Relaxed crystal structures

HgS2O7 (P21/c), relaxed in r2SCAN:
{"group": "P2_1/c", "cell": {"a": 5.226, "b": 13.027, "c": 9.617, "beta": 120.58}, "sites": [["Hg", "4e", 0.1401, 0.1572, 0.3263], ["S", "4e", 0.2641, 0.6777, 0.5939], ["S", "4e", 0.3632, 0.0197, 0.6915], ["O", "4e", 0.0184, 0.1685, 0.0552], ["O", "4e", 0.2043, 0.5158, 0.2695], ["O", "4e", 0.2237, 0.1071, 0.5856], ["O", "4e", 0.2459, 0.7382, 0.7163], ["O", "4e", 0.3162, 0.5597, 0.661], ["O", "4e", 0.4505, 0.5613, 0.1203], ["O", "4e", 0.483, 0.2025, 0.9231]]}

Na2HgO2 (I4/mmm), relaxed in r2SCAN:
{"group": "I4/mmm", "cell": {"a": 3.389, "c": 13.295}, "sites": [["Hg", "2a", 0, 0, 0], ["O", "4e", 0, 0, 0.1487], ["Na", "4e", 0, 0, 0.3228]]}

Li2HgO2 (R-3m), relaxed in r2SCAN:
{"group": "R-3m", "cell": {"a": 3.361, "c": 18.974}, "sites": [["Hg", "3a", 0, 0, 0], ["O", "6c", 0, 0, 0.1041], ["Li", "6c", 0, 0, 0.2075]]}

HgSc2O4 (C2/m), relaxed in r2SCAN:
{"group": "C2/m", "cell": {"a": 15.309, "b": 3.252, "c": 4.006, "beta": 84.79}, "sites": [["Hg", "2a", 0, 0, 0], ["O", "4i", 0.0979, 0, 0.2936], ["Sc", "4i", 0.6868, 0, 0.272], ["O", "4i", 0.2798, 0, 0.2411]]}

HgAl2O4 (C2/m), relaxed in r2SCAN:
{"group": "C2/m", "cell": {"a": 14.354, "b": 2.9, "c": 3.682, "beta": 83.64}, "sites": [["Hg", "2a", 0, 0, 0], ["O", "4i", 0.106, 0, 0.3155], ["Al", "4i", 0.6915, 0, 0.2751], ["O", "4i", 0.2842, 0, 0.2361]]}

AlO(OH) (Cmc21), relaxed in r2SCAN:
{"group": "Cmc2_1", "cell": {"a": 2.866, "b": 12.097, "c": 3.698}, "sites": [["Al", "4a", 0, 0.6816, 0.25], ["O", "4a", 0, 0.2904, 0.2505], ["O", "4a", 0, 0.0799, 0.2458], ["H", "4a", 0, 0.0227, 0.4366]]}

ScO(OH) (Cmc21), relaxed in r2SCAN:
{"group": "Cmc2_1", "cell": {"a": 3.252, "b": 13.011, "c": 4.025}, "sites": [["Sc", "4a", 0, 0.6764, 0.25], ["O", "4a", 0, 0.2842, 0.2507], ["O", "4a", 0, 0.071, 0.2533], ["H", "4a", 0, 0.0174, 0.4264]]}

HgBe2O3 (Cmmm), relaxed in r2SCAN:
{"group": "Cmmm", "cell": {"a": 6.609, "b": 14.05, "c": 2.828}, "sites": [["Hg", "4j", 0, 0.282, 0.5], ["Be", "4i", 0, 0.079, 0], ["Be", "4h", 0.3212, 0, 0.5], ["O", "4g", 0.1855, 0, 0], ["O", "4j", 0, 0.14, 0.5], ["O", "4j", 0, 0.4196, 0.5]]}

HgAl2O4 (Pnnm), relaxed in r2SCAN:
{"group": "Pnnm", "cell": {"a": 14.267, "b": 3.682, "c": 2.9}, "sites": [["Hg", "2a", 0, 0, 0], ["O", "4g", 0.106, 0.3615, 0], ["Al", "4g", 0.3085, 0.8573, 0], ["O", "4g", 0.2842, 0.3569, 0]]}

HgAl2O4 (P212121), relaxed in r2SCAN:
{"group": "P2_12_12_1", "cell": {"a": 5.004, "b": 8.289, "c": 8.946}, "sites": [["Hg", "4a", 0.0632, 0.0184, 0.2434], ["Al", "4a", 0.0439, 0.6816, 0.917], ["Al", "4a", 0.0879, 0.2939, 0.9133], ["O", "4a", 0.1629, 0.2045, 0.7405], ["O", "4a", 0.1918, 0.1766, 0.4341], ["O", "4a", 0.2066, 0.4947, 0.9011], ["O", "4a", 0.2438, 0.1993, 0.0628]]}
